Relaxed structures from a DFT study of MoH2 adsorbed on Mo(110)

They can include metastable forms and reference structures, such as a clean host or a free molecule. Learned potentials proposed many of the starting structures, and made any amorphous part.

A slab (H2Mo65), relaxed in rev-vdW-DF2 with the first 32 atoms held:
67
Lattice="10.9074 0 0 -3.6358 10.2836 0 0 0 22.5" pbc="T T F"
Mo 0 0 6
Mo 2.727 0 6
Mo 5.454 0 6
Mo 8.181 0 6
Mo -0.909 2.571 6
Mo 1.818 2.571 6
Mo 4.545 2.571 6
Mo 7.272 2.571 6
Mo -1.818 5.142 6
Mo 0.909 5.142 6
Mo 3.636 5.142 6
Mo 6.363 5.142 6
Mo -2.727 7.713 6
Mo 0 7.713 6
Mo 2.727 7.713 6
Mo 5.454 7.713 6
Mo 0.909 1.285 8.226
Mo 3.636 1.285 8.226
Mo 6.363 1.285 8.226
Mo 9.089 1.285 8.226
Mo 0 3.856 8.226
Mo 2.727 3.856 8.226
Mo 5.454 3.856 8.226
Mo 8.181 3.856 8.226
Mo -0.909 6.427 8.226
Mo 1.818 6.427 8.226
Mo 4.545 6.427 8.226
Mo 7.272 6.427 8.226
Mo -1.818 8.998 8.226
Mo 0.909 8.998 8.226
Mo 3.636 8.998 8.226
Mo 6.363 8.998 8.226
Mo 4.525 2.551 10.442
Mo -2.715 7.742 10.434
Mo 2.729 0.003 10.472
Mo 10.903 0.009 10.461
Mo 1.808 2.574 10.462
Mo 7.252 2.559 10.46
Mo 9.99 2.577 10.47
Mo 0.908 5.142 10.455
Mo 3.637 5.135 10.47
Mo 6.37 5.125 10.457
Mo -1.814 5.157 10.459
Mo 0.009 7.709 10.467
Mo 2.735 7.709 10.463
Mo 5.46 7.719 10.468
Mo 1.825 10.277 10.471
Mo 4.547 10.282 10.462
Mo 0.906 1.281 12.605
Mo 3.641 1.297 12.581
Mo 6.369 1.272 12.602
Mo 9.103 1.261 12.615
Mo 0.026 3.85 12.614
Mo 2.689 3.867 12.598
Mo -0.882 6.43 12.599
Mo 1.829 6.429 12.619
Mo 7.281 6.446 12.629
Mo -1.83 8.991 12.579
Mo 0.915 8.998 12.603
Mo 3.644 8.967 12.622
Mo 6.34 9.019 12.623
Mo 8.237 3.824 12.741
Mo 5.471 3.853 12.677
Mo 4.495 6.451 12.668
H 4.782 5.007 14.125
Mo 6.721 4.974 14.454
H 8.328 3.929 14.614

A slab (H2Mo65), relaxed in rev-vdW-DF2 with the first 32 atoms held:
67
Lattice="10.9074 0 0 -3.6358 10.2836 0 0 0 22.5" pbc="T T F"
Mo 0 0 6
Mo 2.727 0 6
Mo 5.454 0 6
Mo 8.181 0 6
Mo -0.909 2.571 6
Mo 1.818 2.571 6
Mo 4.545 2.571 6
Mo 7.272 2.571 6
Mo -1.818 5.142 6
Mo 0.909 5.142 6
Mo 3.636 5.142 6
Mo 6.363 5.142 6
Mo -2.727 7.713 6
Mo 0 7.713 6
Mo 2.727 7.713 6
Mo 5.454 7.713 6
Mo 0.909 1.285 8.226
Mo 3.636 1.285 8.226
Mo 6.363 1.285 8.226
Mo 9.089 1.285 8.226
Mo 0 3.856 8.226
Mo 2.727 3.856 8.226
Mo 5.454 3.856 8.226
Mo 8.181 3.856 8.226
Mo -0.909 6.427 8.226
Mo 1.818 6.427 8.226
Mo 4.545 6.427 8.226
Mo 7.272 6.427 8.226
Mo -1.818 8.998 8.226
Mo 0.909 8.998 8.226
Mo 3.636 8.998 8.226
Mo 6.363 8.998 8.226
Mo 1.818 2.571 10.448
Mo 3.658 5.173 10.433
Mo 7.25 10.253 10.433
Mo 5.443 0.008 10.467
Mo 8.172 0.004 10.467
Mo 4.545 2.582 10.467
Mo 7.272 2.571 10.459
Mo 9.998 2.56 10.467
Mo -1.807 5.134 10.467
Mo 0.919 5.146 10.467
Mo 6.371 5.138 10.467
Mo -2.721 7.706 10.467
Mo 0 7.713 10.459
Mo 2.72 7.719 10.467
Mo 5.454 7.713 10.471
Mo -0.919 10.28 10.467
Mo 0.899 1.271 12.616
Mo 6.344 1.29 12.617
Mo 9.063 1.291 12.608
Mo 2.737 3.87 12.616
Mo 5.481 3.851 12.608
Mo 8.199 3.852 12.617
Mo -0.899 6.411 12.617
Mo 4.539 6.419 12.58
Mo 7.271 6.428 12.6
Mo 1.804 6.451 12.608
Mo -1.803 8.975 12.608
Mo 0.899 9.014 12.617
Mo 3.636 8.998 12.6
Mo 6.368 9.006 12.58
Mo 3.688 1.248 12.745
Mo -0.052 3.893 12.745
Mo 1.818 2.571 14.437
H 3.364 1.478 14.583
H 0.272 3.664 14.583

A slab (H2Mo65), relaxed in rev-vdW-DF2 with the first 32 atoms held:
67
Lattice="10.9074 0 0 -3.6358 10.2836 0 0 0 22.5" pbc="T T F"
Mo 0 0 6
Mo 2.727 0 6
Mo 5.454 0 6
Mo 8.181 0 6
Mo -0.909 2.571 6
Mo 1.818 2.571 6
Mo 4.545 2.571 6
Mo 7.272 2.571 6
Mo -1.818 5.142 6
Mo 0.909 5.142 6
Mo 3.636 5.142 6
Mo 6.363 5.142 6
Mo -2.727 7.713 6
Mo 0 7.713 6
Mo 2.727 7.713 6
Mo 5.454 7.713 6
Mo 0.909 1.285 8.226
Mo 3.636 1.285 8.226
Mo 6.363 1.285 8.226
Mo 9.089 1.285 8.226
Mo 0 3.856 8.226
Mo 2.727 3.856 8.226
Mo 5.454 3.856 8.226
Mo 8.181 3.856 8.226
Mo -0.909 6.427 8.226
Mo 1.818 6.427 8.226
Mo 4.545 6.427 8.226
Mo 7.272 6.427 8.226
Mo -1.818 8.998 8.226
Mo 0.909 8.998 8.226
Mo 3.636 8.998 8.226
Mo 6.363 8.998 8.226
Mo 2.747 0.025 10.446
Mo 6.338 5.106 10.433
Mo -2.727 7.728 10.428
Mo 0.021 0.011 10.46
Mo -0.907 2.575 10.455
Mo 1.816 2.585 10.467
Mo 4.543 2.565 10.476
Mo 7.279 2.558 10.454
Mo 3.617 5.145 10.465
Mo 9.086 5.145 10.465
Mo 0.899 5.152 10.464
Mo -0.008 7.724 10.476
Mo 2.727 7.708 10.464
Mo 5.449 7.691 10.47
Mo 1.827 10.275 10.468
Mo 4.549 10.281 10.458
Mo 0.897 1.303 12.604
Mo 3.63 1.276 12.584
Mo 6.367 1.278 12.608
Mo 9.08 1.305 12.619
Mo 5.46 3.836 12.562
Mo 8.212 3.799 12.611
Mo -0.01 3.885 12.61
Mo 2.725 3.875 12.596
Mo -0.934 6.415 12.645
Mo 1.813 6.438 12.614
Mo 7.249 6.352 12.618
Mo 0.945 8.99 12.609
Mo 3.642 9.016 12.617
Mo 4.553 6.477 12.666
Mo -1.816 9.015 12.705
Mo 6.336 9.064 12.657
H 6.092 6.523 14.111
Mo 7.744 7.886 14.439
H -1.487 8.696 14.543

A slab (H2Mo65), relaxed in rev-vdW-DF2 with the first 32 atoms held:
67
Lattice="10.9074 0 0 -3.6358 10.2836 0 0 0 22.5" pbc="T T F"
Mo 0 0 6
Mo 2.727 0 6
Mo 5.454 0 6
Mo 8.181 0 6
Mo -0.909 2.571 6
Mo 1.818 2.571 6
Mo 4.545 2.571 6
Mo 7.272 2.571 6
Mo -1.818 5.142 6
Mo 0.909 5.142 6
Mo 3.636 5.142 6
Mo 6.363 5.142 6
Mo -2.727 7.713 6
Mo 0 7.713 6
Mo 2.727 7.713 6
Mo 5.454 7.713 6
Mo 0.909 1.285 8.226
Mo 3.636 1.285 8.226
Mo 6.363 1.285 8.226
Mo 9.089 1.285 8.226
Mo 0 3.856 8.226
Mo 2.727 3.856 8.226
Mo 5.454 3.856 8.226
Mo 8.181 3.856 8.226
Mo -0.909 6.427 8.226
Mo 1.818 6.427 8.226
Mo 4.545 6.427 8.226
Mo 7.272 6.427 8.226
Mo -1.818 8.998 8.226
Mo 0.909 8.998 8.226
Mo 3.636 8.998 8.226
Mo 6.363 8.998 8.226
Mo -0.888 2.603 10.435
Mo 2.707 7.684 10.438
Mo 4.547 10.278 10.445
Mo 0.002 0.013 10.465
Mo 2.727 0.001 10.455
Mo 1.835 2.569 10.462
Mo 4.555 2.565 10.462
Mo 7.281 2.577 10.468
Mo 0.909 5.144 10.471
Mo 3.642 5.129 10.465
Mo 6.362 5.142 10.458
Mo 9.084 5.154 10.462
Mo -0.013 7.718 10.467
Mo 5.438 7.703 10.46
Mo 8.172 7.719 10.468
Mo 1.818 10.274 10.468
Mo 0.927 1.262 12.621
Mo 3.655 1.278 12.615
Mo 9.097 1.341 12.633
Mo 2.725 3.849 12.596
Mo 5.467 3.829 12.617
Mo -0.012 3.861 12.577
Mo 8.157 3.894 12.617
Mo -0.907 6.423 12.606
Mo 1.826 6.426 12.579
Mo 4.563 6.407 12.611
Mo 7.266 6.44 12.617
Mo -1.816 8.986 12.615
Mo 0.875 9.012 12.611
Mo 6.346 1.304 12.681
Mo 3.633 8.961 12.661
Mo 6.37 8.979 12.7
H 10.304 0.386 13.898
H 2.768 9.975 14.084
Mo 4.685 10.222 14.445

A slab (H2Mo65), relaxed in rev-vdW-DF2 with the first 32 atoms held:
67
Lattice="10.9074 0 0 -3.6358 10.2836 0 0 0 22.5" pbc="T T F"
Mo 0 0 6
Mo 2.727 0 6
Mo 5.454 0 6
Mo 8.181 0 6
Mo -0.909 2.571 6
Mo 1.818 2.571 6
Mo 4.545 2.571 6
Mo 7.272 2.571 6
Mo -1.818 5.142 6
Mo 0.909 5.142 6
Mo 3.636 5.142 6
Mo 6.363 5.142 6
Mo -2.727 7.713 6
Mo 0 7.713 6
Mo 2.727 7.713 6
Mo 5.454 7.713 6
Mo 0.909 1.285 8.226
Mo 3.636 1.285 8.226
Mo 6.363 1.285 8.226
Mo 9.089 1.285 8.226
Mo 0 3.856 8.226
Mo 2.727 3.856 8.226
Mo 5.454 3.856 8.226
Mo 8.181 3.856 8.226
Mo -0.909 6.427 8.226
Mo 1.818 6.427 8.226
Mo 4.545 6.427 8.226
Mo 7.272 6.427 8.226
Mo -1.818 8.998 8.226
Mo 0.909 8.998 8.226
Mo 3.636 8.998 8.226
Mo 6.363 8.998 8.226
Mo 4.56 2.575 10.428
Mo 6.379 5.17 10.447
Mo -0.934 10.248 10.433
Mo 8.177 0.003 10.458
Mo 10.893 0.003 10.454
Mo -0.906 2.574 10.455
Mo 1.822 2.569 10.465
Mo 7.275 2.595 10.46
Mo -1.803 5.145 10.467
Mo 0.922 5.136 10.463
Mo 3.648 5.138 10.476
Mo 0.01 7.697 10.465
Mo 2.722 7.711 10.464
Mo 5.443 7.718 10.468
Mo 8.175 7.709 10.476
Mo 1.799 10.272 10.471
Mo 3.573 1.24 12.618
Mo 0.844 1.296 12.611
Mo 9.112 1.283 12.619
Mo 2.722 3.83 12.645
Mo 0.031 3.856 12.611
Mo 8.2 3.851 12.604
Mo -0.89 6.432 12.596
Mo 1.83 6.426 12.614
Mo 7.264 6.419 12.584
Mo 4.525 6.459 12.609
Mo -1.84 8.998 12.562
Mo 3.651 9.01 12.618
Mo 6.354 8.999 12.609
Mo 6.436 1.28 12.657
Mo 5.468 3.863 12.706
Mo 0.954 9.023 12.665
H 4.114 0.208 14.113
Mo 4.857 2.212 14.438
H 5.063 4.062 14.546
